Relaxed structures from a DFT study of interstitial O in Ga2O3 (C2/m); at a 3-fold site of O

They can include metastable forms, forms that only their symmetry keeps from distorting, and reference structures, such as a clean host or a free molecule. Many lattices were held, and may come from another functional. Learned potentials proposed many of the starting structures, and made any amorphous part.

A supercell with the defect (32 Ga and 49 O atoms), relaxed in r2SCAN:
81
Lattice="-7.5171 -1.5199 5.6388 -6.1283 7.5996 -0.0022 -4.7395 -7.5996 -5.6432" pbc="T T T"
O -8.815 -3.056 -5.306
Ga -6.918 -6.099 -4.594
Ga -6.905 -3.101 -4.605
O -5.005 -6.087 -4.279
O -11.151 -1.525 -4.282
Ga -3.967 -4.587 -3.974
Ga -10.156 -3.048 -4.01
Ga -10.15 -0.008 -3.972
O -7.278 -1.612 -3.464
O -7.302 -7.608 -3.437
O -7.292 -4.591 -3.445
O -7.176 0.957 -3.135
O -9.627 -6.081 -2.219
O -9.693 -3.012 -2.233
O -3.539 -1.531 -2.2
O -9.734 0.014 -2.189
O -9.904 3.076 -2.151
Ga -6.792 -4.546 -1.687
Ga -12.95 -3.04 -1.698
Ga -6.852 -1.508 -1.687
Ga -13.003 0.001 -1.654
O -11.954 -4.549 -1.437
O -11.991 -1.51 -1.381
Ga -6.711 1.476 -1.406
O -5.82 3.053 -1.396
O -5.866 -3.009 -1.331
O -12.012 1.505 -1.323
O -5.77 -0.08 -1.238
Ga -10.055 -4.528 -1.097
Ga -10.052 -7.584 -1.038
Ga -3.96 -3.019 -1.011
Ga -10.08 -1.501 -1.048
Ga -3.873 -0.016 -1.047
Ga -10.093 1.53 -1.032
O -8.152 -4.505 -0.395
O -14.285 -3.082 -0.396
O -8.178 -1.469 -0.364
O -2.012 -0.004 -0.352
O -8.169 4.535 -0.369
O -14.303 -0.002 -0.28
O -8.185 1.53 -0.311
O -10.273 -5.991 0.231
O -10.218 -3.004 0.315
O -4.077 1.521 0.347
O -16.329 -1.532 0.359
O -4.064 -1.527 0.376
O -10.251 0.023 0.364
O -10.245 3.034 0.386
Ga -14.411 -1.656 0.948
Ga -14.476 1.664 0.943
Ga -8.326 -2.958 1.012
Ga -8.313 6.072 1.04
Ga -8.36 0.029 1.073
Ga -8.349 3.043 1.059
O -12.512 -4.587 1.347
O -6.424 -3.012 1.392
O -12.526 -1.567 1.356
O -6.431 0.017 1.409
O -12.617 1.517 1.422
O -6.415 3.025 1.356
Ga -11.512 -3.075 1.66
Ga -5.412 -1.5 1.669
Ga -11.598 -0.009 1.66
Ga -5.394 1.518 1.672
Ga -11.589 3.04 1.669
O -8.725 -4.432 2.159
O -8.717 -1.482 2.208
O -8.713 1.534 2.228
O -8.697 4.566 2.187
O -15.407 0.675 2.29
O -11.099 -0.006 3.429
O -11.074 3.036 3.427
O -11.062 6.087 3.449
Ga -14.39 3.023 3.923
Ga -8.2 -1.532 3.967
Ga -8.195 1.516 3.983
O -7.208 -0.01 4.257
O -13.359 4.534 4.253
Ga -11.42 1.521 4.586
Ga -11.458 4.545 4.58
O -9.534 1.502 5.281

A supercell with the defect (32 Ga and 49 O atoms), relaxed in HSE06:
81
Lattice="-7.5171 -1.5199 5.6388 -6.1283 7.5996 -0.0022 -4.7395 -7.5996 -5.6432" pbc="T T T"
O -8.816 -3.056 -5.296
Ga -6.916 -6.099 -4.593
Ga -6.905 -3.1 -4.6
O -5 -6.086 -4.281
O -11.147 -1.523 -4.285
Ga -3.974 -4.584 -3.976
Ga -10.162 -3.046 -4.01
Ga -10.155 -0.007 -3.971
O -7.256 -1.612 -3.457
O -7.279 -7.608 -3.434
O -7.27 -4.592 -3.443
O -7.183 0.979 -3.137
O -9.654 -6.079 -2.223
O -9.719 -3.015 -2.232
O -3.561 -1.531 -2.205
O -9.756 0.011 -2.188
O -9.905 3.07 -2.155
Ga -6.789 -4.55 -1.684
Ga -12.95 -3.039 -1.694
Ga -6.842 -1.517 -1.679
Ga -12.994 -0.001 -1.652
O -11.966 -4.547 -1.429
O -11.996 -1.513 -1.376
Ga -6.712 1.467 -1.405
O -5.83 3.043 -1.391
O -5.865 -3.018 -1.332
O -12.014 1.504 -1.325
O -5.775 -0.081 -1.243
Ga -10.066 -4.53 -1.096
Ga -3.877 -0.018 -1.05
Ga -10.055 -7.581 -1.041
Ga -3.956 -3.023 -1.017
Ga -10.081 -1.504 -1.046
Ga -10.093 1.529 -1.033
O -8.155 -4.509 -0.405
O -14.289 -3.074 -0.4
O -8.177 -1.476 -0.37
O -2.016 -0.002 -0.362
O -8.169 4.535 -0.379
O -14.306 -0.001 -0.295
O -8.183 1.526 -0.313
O -10.278 -5.984 0.233
O -10.217 -3.001 0.328
O -16.329 -1.533 0.369
O -4.061 -1.53 0.383
O -10.247 0.022 0.374
O -4.076 1.521 0.355
O -10.239 3.032 0.394
Ga -14.468 1.671 0.934
Ga -8.322 -2.956 1.02
Ga -14.414 -1.655 0.956
Ga -8.311 6.072 1.042
Ga -8.355 0.029 1.078
Ga -8.346 3.043 1.062
O -12.51 -4.584 1.348
O -6.414 -3.012 1.383
O -12.527 -1.56 1.355
O -6.421 0.017 1.4
O -12.606 1.519 1.41
O -6.41 3.028 1.354
Ga -11.524 -3.069 1.657
Ga -5.415 -1.5 1.666
Ga -11.6 -0.006 1.658
Ga -5.4 1.52 1.669
Ga -11.59 3.042 1.666
O -8.693 -4.429 2.161
O -8.689 -1.479 2.213
O -8.689 1.534 2.231
O -8.674 4.566 2.189
O -15.393 0.668 2.253
O -11.121 -0.006 3.428
O -11.1 3.036 3.428
O -11.088 6.087 3.446
Ga -14.381 3.021 3.925
Ga -8.194 -1.53 3.973
Ga -8.193 1.517 3.988
O -7.214 -0.008 4.263
O -13.364 4.535 4.258
Ga -11.425 1.52 4.587
Ga -11.462 4.547 4.58
O -9.538 1.505 5.275

A supercell with the defect (32 Ga and 49 O atoms), relaxed in PBEsol:
81
Lattice="-7.5171 -1.5199 5.6388 -6.1283 7.5996 -0.0022 -4.7395 -7.5996 -5.6432" pbc="T T T"
O -8.815 -3.055 -5.306
Ga -6.916 -6.098 -4.592
Ga -6.902 -3.099 -4.6
O -5.004 -6.087 -4.28
O -11.149 -1.524 -4.282
Ga -3.966 -4.587 -3.975
Ga -10.156 -3.048 -4.009
Ga -10.152 -0.007 -3.971
O -7.286 -1.608 -3.463
O -7.308 -7.609 -3.439
O -7.298 -4.59 -3.445
O -7.195 0.964 -3.127
O -9.618 -6.081 -2.221
O -9.689 -3.011 -2.233
O -3.53 -1.532 -2.201
O -9.734 0.013 -2.188
O -9.906 3.074 -2.151
Ga -6.789 -4.547 -1.689
Ga -12.953 -3.041 -1.7
Ga -6.852 -1.51 -1.686
Ga -13.003 -0.001 -1.657
O -11.958 -4.55 -1.44
O -11.995 -1.513 -1.38
Ga -6.705 1.473 -1.398
O -5.821 3.051 -1.4
O -5.868 -3.011 -1.331
O -12.016 1.502 -1.322
O -5.77 -0.084 -1.239
Ga -10.059 -4.528 -1.102
Ga -3.872 -0.016 -1.052
Ga -10.053 -7.583 -1.042
Ga -3.96 -3.019 -1.014
Ga -10.082 -1.501 -1.048
Ga -10.095 1.529 -1.034
O -8.151 -4.503 -0.397
O -14.285 -3.081 -0.393
O -8.178 -1.469 -0.363
O -2.011 -0.004 -0.352
O -8.167 4.533 -0.369
O -14.302 -0.003 -0.281
O -8.183 1.53 -0.307
O -10.277 -5.989 0.223
O -10.22 -3.004 0.315
O -4.077 1.521 0.345
O -16.331 -1.53 0.358
O -4.063 -1.528 0.375
O -10.251 0.023 0.364
O -10.244 3.032 0.385
Ga -14.471 1.665 0.938
Ga -8.323 -2.958 1.016
Ga -14.411 -1.652 0.952
Ga -8.311 6.071 1.041
Ga -8.358 0.028 1.078
Ga -8.348 3.042 1.062
O -12.509 -4.585 1.349
O -6.419 -3.012 1.394
O -12.526 -1.563 1.364
O -6.427 0.016 1.411
O -12.612 1.519 1.423
O -6.412 3.026 1.356
Ga -11.514 -3.072 1.662
Ga -5.41 -1.5 1.671
Ga -11.596 -0.006 1.662
Ga -5.394 1.519 1.673
Ga -11.587 3.041 1.67
O -8.731 -4.432 2.157
O -8.722 -1.483 2.209
O -8.72 1.533 2.229
O -8.704 4.565 2.186
O -15.412 0.681 2.277
O -11.092 -0.005 3.429
O -11.066 3.038 3.428
O -11.055 6.087 3.449
Ga -14.391 3.02 3.919
Ga -8.198 -1.533 3.966
Ga -8.195 1.515 3.983
O -7.21 -0.011 4.255
O -13.362 4.532 4.252
Ga -11.419 1.522 4.584
Ga -11.46 4.546 4.578
O -9.533 1.503 5.283

A supercell with the defect (32 Ga and 49 O atoms), relaxed in RPBE:
81
Lattice="-7.5171 -1.5199 5.6388 -6.1283 7.5996 -0.0022 -4.7395 -7.5996 -5.6432" pbc="T T T"
O -8.821 -3.054 -5.32
Ga -6.927 -6.099 -4.586
Ga -6.911 -3.099 -4.596
O -5.014 -6.09 -4.27
O -11.155 -1.528 -4.27
Ga -3.969 -4.587 -3.978
Ga -10.147 -3.051 -4.01
Ga -10.147 -0.011 -3.972
O -7.337 -1.609 -3.464
O -7.355 -7.61 -3.435
O -7.344 -4.59 -3.44
O -7.185 0.952 -3.118
O -9.565 -6.084 -2.222
O -9.638 -3.009 -2.242
O -3.485 -1.533 -2.202
O -9.69 0.014 -2.197
O -9.897 3.085 -2.156
Ga -6.791 -4.544 -1.692
Ga -12.952 -3.044 -1.704
Ga -6.867 -1.5 -1.697
Ga -13.016 0 -1.661
O -11.942 -4.553 -1.461
O -11.99 -1.51 -1.395
Ga -6.692 1.481 -1.387
O -5.807 3.063 -1.411
O -5.871 -3 -1.337
O -12.014 1.501 -1.33
O -5.762 -0.086 -1.234
Ga -10.041 -4.526 -1.111
Ga -10.077 -1.498 -1.058
Ga -3.861 -0.015 -1.061
Ga -10.045 -7.587 -1.046
Ga -3.962 -3.013 -1.012
Ga -10.087 1.531 -1.045
O -8.14 -4.502 -0.383
O -14.272 -3.088 -0.388
O -8.172 -1.462 -0.352
O -8.16 4.531 -0.358
O -14.292 -0.003 -0.263
O -2 -0.005 -0.342
O -8.178 1.534 -0.304
O -10.283 -5.997 0.219
O -10.229 -3.007 0.297
O -16.338 -1.529 0.347
O -4.087 1.523 0.333
O -4.071 -1.527 0.369
O -10.263 0.025 0.351
O -10.256 3.035 0.374
Ga -14.411 -1.654 0.95
Ga -8.331 -2.959 1.017
Ga -14.482 1.658 0.955
Ga -8.318 6.069 1.047
Ga -8.371 0.029 1.083
Ga -8.358 3.042 1.07
O -12.517 -4.582 1.352
O -6.431 -3.01 1.413
O -12.525 -1.571 1.373
O -6.439 0.018 1.43
O -12.622 1.52 1.441
O -6.418 3.022 1.364
Ga -11.498 -3.078 1.666
Ga -5.406 -1.498 1.675
Ga -11.595 -0.008 1.662
Ga -5.385 1.517 1.681
Ga -11.584 3.041 1.673
O -8.788 -4.43 2.162
O -8.774 -1.485 2.213
O -8.769 1.533 2.234
O -8.751 4.565 2.193
O -15.426 0.675 2.314
O -11.047 -0.004 3.42
O -11.014 3.04 3.418
O -11.006 6.087 3.444
Ga -14.403 3.022 3.915
Ga -8.205 -1.536 3.96
Ga -8.196 1.513 3.977
O -7.202 -0.015 4.241
O -13.355 4.53 4.241
Ga -11.405 1.524 4.573
Ga -11.451 4.545 4.568
O -9.52 1.499 5.291
